Relaxed surfaces of ZrTi3 (Pmmn)

Miller indices refer to the conventional cell with roughly a = 6.1 Å, b = 4.7 Å, c = 5.2 Å. A slab's termination, or an adsorbate's site, needn't be the most stable one. Unless it was free, the lattice is the bulk crystal's, which may come from another functional.

A (001) slab (18 Ti and 6 Zr atoms), relaxed in r2SCAN:
24
Lattice="4.7567 0 0 0 6.0346 0 0 0 29.1328" pbc="T T F"
Zr 3.567 1.509 7.48
Ti 3.567 4.526 7.864
Ti 1.189 0.051 8.531
Ti 1.189 2.967 8.531
Ti 3.567 0.051 10.106
Ti 3.567 2.966 10.106
Ti 1.189 1.509 10.999
Zr 1.189 4.526 11.083
Zr 3.567 1.509 12.764
Ti 3.567 4.526 12.92
Ti 1.189 3.042 13.728
Ti 1.189 6.01 13.728
Ti 3.567 0.024 15.405
Ti 3.567 2.993 15.405
Ti 1.189 1.509 16.212
Zr 1.189 4.526 16.369
Zr 3.567 1.509 18.05
Ti 3.567 4.526 18.134
Ti 1.189 3.068 19.026
Ti 1.189 5.983 19.026
Ti 3.567 3.068 20.602
Ti 3.567 5.984 20.602
Ti 1.189 1.509 21.269
Zr 1.189 4.526 21.653

A (211) slab (30 Ti and 10 Zr atoms), relaxed in r2SCAN:
40
Lattice="7.0881 0 0 -0.7039 9.2824 0 0 0 24.6246" pbc="T T F"
Zr -0.525 8.537 7.46
Ti 3.431 3.836 7.628
Ti 5.281 1.508 7.734
Ti 1.423 6.201 7.692
Zr 0.589 3.389 7.96
Ti 2.58 1.115 8.087
Ti 5.673 5.791 8.081
Ti 3.758 8.05 8.078
Ti 5.244 3.45 9.742
Ti 1.347 8.104 9.708
Ti 0.212 1.097 9.79
Zr 3.282 5.804 9.858
Ti 2.475 2.951 10.167
Ti 0.391 5.326 10.158
Ti 5.691 7.633 10.178
Zr 4.422 0.595 10.415
Ti 5.316 5.421 12.047
Ti 2.052 0.838 12.121
Zr 0.123 3.09 12.102
Ti 3.54 7.601 12.211
Ti 4.252 2.732 12.413
Ti 6.444 0.214 12.504
Zr 0.581 7.244 12.523
Ti 2.476 4.913 12.578
Zr 4.074 0.456 14.209
Ti 2.101 2.701 14.447
Ti 0.313 5.008 14.466
Ti 5.317 7.383 14.458
Zr 4.51 4.53 14.767
Ti 0.492 9.237 14.835
Ti 6.445 2.23 14.916
Ti 2.548 6.883 14.882
Ti 4.034 2.283 16.547
Ti 2.119 4.543 16.543
Ti 5.212 9.219 16.537
Zr 0.115 6.945 16.665
Ti 6.369 4.133 16.932
Ti 2.511 8.825 16.891
Ti 4.361 6.498 16.997
Zr 1.229 1.796 17.165

A (012) slab (30 Ti and 10 Zr atoms), relaxed in r2SCAN:
40
Lattice="6.0346 0 0 0 10.8682 0 0 0 24.7927" pbc="T T F"
Zr 1.509 0.14 7.55
Ti 0.04 5.582 7.746
Ti 2.978 5.582 7.746
Ti 4.526 0.207 7.793
Zr 4.526 8.07 7.99
Ti 0.084 2.609 8.13
Ti 2.933 2.609 8.13
Ti 1.509 7.997 8.177
Ti 4.526 4.495 9.747
Ti 3.027 9.826 9.868
Ti 6.025 9.826 9.868
Zr 1.509 4.359 9.988
Ti 3.041 6.921 10.23
Ti 6.011 6.921 10.23
Ti 1.509 1.351 10.329
Zr 4.526 1.533 10.325
Ti 4.526 8.577 12.097
Zr 1.509 8.507 12.246
Ti 0.037 3.069 12.274
Ti 2.98 3.069 12.274
Ti 3.054 0.177 12.519
Ti 5.997 0.177 12.519
Zr 4.526 5.607 12.547
Ti 1.509 5.537 12.696
Zr 1.509 1.713 14.468
Ti 4.526 1.894 14.464
Ti 0.024 7.193 14.563
Ti 2.993 7.193 14.563
Zr 4.526 9.755 14.804
Ti 0.01 4.288 14.925
Ti 3.008 4.288 14.925
Ti 1.509 9.619 15.046
Ti 4.526 6.116 16.616
Ti 3.102 0.637 16.662
Ti 5.95 0.637 16.662
Zr 1.509 6.044 16.803
Ti 1.509 3.039 17
Ti 3.057 8.532 17.047
Ti 5.995 8.532 17.047
Zr 4.526 3.105 17.243

A (010) slab (18 Ti and 6 Zr atoms), relaxed in r2SCAN:
24
Lattice="5.255 0 0 0 6.0346 0 0 0 26.8917" pbc="T T F"
Zr 1.677 1.509 7.311
Ti 4.372 0.068 7.655
Ti 4.372 2.949 7.655
Ti 1.587 4.526 7.801
Ti 0.799 0.134 9.841
Ti 3.354 1.509 9.782
Ti 0.799 2.883 9.841
Zr 3.549 4.526 9.928
Ti 1.531 4.526 12.189
Ti 4.441 0.093 12.277
Ti 4.441 2.924 12.277
Zr 1.859 1.509 12.378
Zr 3.396 4.526 14.514
Ti 0.814 3.11 14.614
Ti 0.814 5.942 14.614
Ti 3.724 1.509 14.703
Zr 1.706 1.509 16.964
Ti 4.456 3.152 17.051
Ti 1.901 4.526 17.109
Ti 4.456 5.9 17.051
Ti 3.668 1.509 19.091
Ti 0.883 3.085 19.237
Ti 0.883 5.967 19.237
Zr 3.578 4.526 19.581

A (100) slab (18 Ti and 6 Zr atoms), relaxed in r2SCAN with the first 12 atoms held:
24
Lattice="4.7567 0 0 0 5.255 0 0 0 31.6192" pbc="T T F"
Zr 1.189 1.811 12.05
Ti 3.567 3.623 12.05
Ti 1.189 4.42 13.535
Ti 3.567 0.835 13.583
Ti 1.189 1.632 15.067
Zr 3.567 3.444 15.067
Ti 3.567 0.835 16.552
Ti 1.189 4.42 16.6
Zr 1.189 1.811 18.085
Ti 3.567 3.623 18.085
Ti 3.567 0.835 19.617
Ti 1.189 4.42 19.569
Ti 3.567 0.956 7.703
Ti 1.189 4.196 7.667
Ti 1.189 1.656 9.027
Zr 3.567 3.406 9.102
Ti 3.567 0.855 10.527
Ti 1.189 4.412 10.543
Ti 1.189 1.646 21.088
Zr 3.567 3.452 21.11
Ti 3.567 0.815 22.531
Ti 1.189 4.473 22.586
Zr 1.189 1.658 24.021
Ti 3.567 3.812 23.993

A (102) slab (30 Ti and 10 Zr atoms), relaxed in r2SCAN:
40
Lattice="4.7567 0 0 0 13.1637 0 0 0 26.4241" pbc="T T F"
Ti 1.189 2.378 7.702
Ti 3.567 0.362 8.019
Ti 3.567 5.05 8.08
Zr 1.189 7.172 8.32
Zr 3.567 10.155 8.494
Ti 1.189 12.072 8.895
Ti 3.567 2.725 9.253
Ti 1.189 4.314 9.445
Ti 3.567 7.7 9.968
Ti 1.189 9.348 10.064
Zr 1.189 1.356 10.405
Ti 3.567 12.621 10.393
Zr 3.567 4.969 11.059
Ti 1.189 6.722 11.302
Ti 3.567 10.041 11.53
Ti 1.189 11.756 11.75
Ti 3.567 2.167 12.284
Ti 1.189 3.834 12.405
Ti 3.567 7.32 12.889
Zr 1.189 9.098 13.075
Zr 3.567 12.457 13.349
Ti 1.189 1.071 13.535
Ti 3.567 4.557 14.019
Ti 1.189 6.224 14.14
Ti 3.567 9.799 14.674
Ti 1.189 11.514 14.894
Ti 3.567 1.669 15.122
Zr 1.189 3.422 15.365
Zr 3.567 7.035 16.019
Ti 1.189 8.934 16.031
Ti 3.567 12.207 16.36
Ti 1.189 0.691 16.456
Ti 3.567 4.077 16.979
Ti 1.189 5.666 17.172
Ti 3.567 9.483 17.529
Zr 1.189 11.4 17.93
Zr 3.567 1.22 18.104
Ti 1.189 3.341 18.344
Ti 1.189 8.029 18.405
Ti 3.567 6.013 18.723

A (101) slab (18 Ti and 6 Zr atoms), relaxed in r2SCAN with the first 8 atoms held:
24
Lattice="4.7567 0 0 0 8.002 0 0 0 26.1674" pbc="T T F"
Ti 1.189 6.335 11.463
Ti 3.567 4.693 11.837
Ti 1.189 1.109 12.317
Ti 3.567 7.469 12.691
Ti 1.189 4.096 13.413
Zr 3.567 2.299 13.683
Zr 1.189 6.954 14.434
Ti 3.567 5.157 14.704
Ti 1.189 3.014 7.686
Ti 3.567 1.167 8.007
Ti 1.189 5.654 8.459
Ti 3.567 4.004 8.805
Ti 1.189 0.633 9.501
Zr 3.567 6.915 9.75
Zr 1.189 3.523 10.519
Ti 3.567 1.714 10.715
Ti 1.189 1.776 15.466
Ti 3.567 0.036 15.774
Ti 1.189 4.548 16.252
Ti 3.567 2.939 16.591
Ti 1.189 7.655 17.356
Zr 3.567 5.751 17.65
Zr 1.189 2.668 18.272
Ti 3.567 0.621 18.446

A (011) slab (18 Ti and 6 Zr atoms), relaxed in r2SCAN with the first 8 atoms held:
24
Lattice="6.0346 0 0 0 7.0881 0 0 0 24.4713" pbc="T T F"
Ti 3.041 4.967 11.027
Ti 6.011 4.967 11.027
Ti 0.024 0.713 11.669
Ti 2.993 0.713 11.669
Zr 4.526 3.033 12.777
Ti 1.509 2.9 12.897
Ti 4.526 5.972 13.324
Zr 1.509 5.839 13.445
Ti 0.055 1.55 7.726
Ti 2.963 1.55 7.726
Ti 0.037 4.592 8.17
Ti 2.98 4.592 8.17
Ti 1.509 6.742 9.351
Zr 4.526 6.92 9.362
Ti 4.526 2.852 9.69
Zr 1.509 2.68 9.912
Ti 3.021 1.036 14.662
Ti 6.031 1.036 14.662
Ti 0.034 3.956 15.121
Ti 2.983 3.956 15.121
Ti 1.509 6.257 16.302
Zr 4.526 6.207 16.352
Ti 4.526 2.283 16.66
Zr 1.509 2.286 16.863

A (201) slab (24 Ti and 8 Zr atoms), relaxed in r2SCAN:
32
Lattice="4.7567 0 0 0 12.1193 0 0 0 23.8415" pbc="T T F"
Ti 1.189 10.987 7.358
Zr 1.189 5.118 7.63
Ti 1.189 8.311 7.595
Ti 1.189 2.266 7.829
Ti 3.567 9.637 8.258
Ti 3.567 3.598 8.532
Ti 3.567 6.758 8.474
Zr 3.567 0.369 8.574
Ti 1.189 6.899 10.088
Zr 1.189 10.041 10.081
Ti 1.189 3.743 10.207
Ti 1.189 0.829 10.329
Ti 3.567 8.317 10.942
Ti 3.567 2.235 11.002
Zr 3.567 5.275 10.992
Ti 3.567 11.455 11.281
Ti 1.189 8.326 12.56
Zr 1.189 2.387 12.849
Ti 1.189 5.427 12.839
Ti 1.189 11.464 12.9
Ti 3.567 6.833 13.512
Ti 3.567 3.919 13.634
Ti 3.567 0.762 13.754
Zr 3.567 9.741 13.761
Ti 1.189 4.064 15.309
Zr 1.189 7.293 15.268
Ti 1.189 0.904 15.367
Ti 1.189 10.144 15.583
Ti 3.567 5.396 16.012
Zr 3.567 2.544 16.212
Ti 3.567 11.47 16.246
Ti 3.567 8.794 16.483

A (210) slab (30 Ti and 10 Zr atoms), relaxed in r2SCAN:
40
Lattice="5.255 0 0 0 11.2659 0 0 0 26.5062" pbc="T T F"
Zr 3.465 3.541 7.592
Ti 3.585 9.169 7.724
Ti 4.446 0.687 7.812
Ti 4.455 6.298 7.766
Ti 1.903 1.427 8.783
Ti 0.732 4.204 8.788
Zr 1.924 7.08 8.761
Ti 0.742 9.955 8.805
Ti 4.443 7.782 10.039
Ti 4.42 2.176 10.052
Ti 3.589 4.975 10.052
Zr 3.407 10.568 10.186
Ti 0.83 0.233 11.284
Zr 1.779 3.039 11.346
Ti 0.872 5.86 11.297
Ti 1.541 8.673 11.33
Ti 4.442 3.859 12.611
Zr 3.425 6.717 12.628
Ti 3.606 1.059 12.658
Ti 4.446 9.532 12.733
Ti 1.649 4.622 13.848
Ti 0.809 7.415 13.773
Ti 0.813 1.822 13.895
Zr 1.83 10.229 13.878
Zr 3.476 2.642 15.16
Ti 4.425 5.448 15.222
Ti 3.714 8.274 15.176
Ti 4.383 11.086 15.209
Zr 1.848 6.379 16.32
Ti 1.666 0.705 16.454
Ti 0.835 3.505 16.455
Ti 0.812 9.164 16.467
Ti 4.523 1.477 17.718
Ti 3.352 4.254 17.724
Ti 4.513 6.992 17.701
Zr 3.331 9.866 17.745
Ti 0.809 4.993 18.694
Ti 0.8 10.649 18.741
Ti 1.67 7.778 18.782
Zr 1.79 2.139 18.914

A (111) slab (24 Ti and 8 Zr atoms), relaxed in r2SCAN:
32
Lattice="7.0881 0 0 3.1921 6.9895 0 0 0 26.6487" pbc="T T F"
Ti 2.619 0.798 7.695
Ti 3.769 5.614 8.105
Ti 5.152 3.41 8.378
Zr 7.54 5.486 8.473
Zr 7.191 1.391 9.131
Ti 2.452 3.212 9.094
Ti 4.366 1.187 9.784
Ti 5.312 6.424 10.059
Ti 9.534 5.883 10.516
Ti 7.398 3.872 10.876
Zr 4.459 3.786 11.223
Ti 2.151 1.808 11.543
Ti 6.395 1.457 12.076
Zr 7.247 6.558 12.276
Ti 4.319 6.336 12.846
Ti 2.142 4.455 13.056
Ti 6.353 4.058 13.592
Ti 4.177 2.178 13.802
Zr 1.249 1.956 14.373
Ti 5.997 0.067 14.572
Ti 6.344 6.706 15.105
Zr 4.036 4.727 15.426
Ti 8.186 4.642 15.773
Ti 6.049 2.63 16.133
Ti 3.184 2.09 16.59
Ti 0.938 0.337 16.865
Zr 5.2 0.133 17.518
Ti 6.044 5.302 17.555
Zr 8.044 3.027 18.176
Ti 3.344 5.104 18.27
Ti 4.726 2.9 18.544
Ti 2.684 0.726 18.954
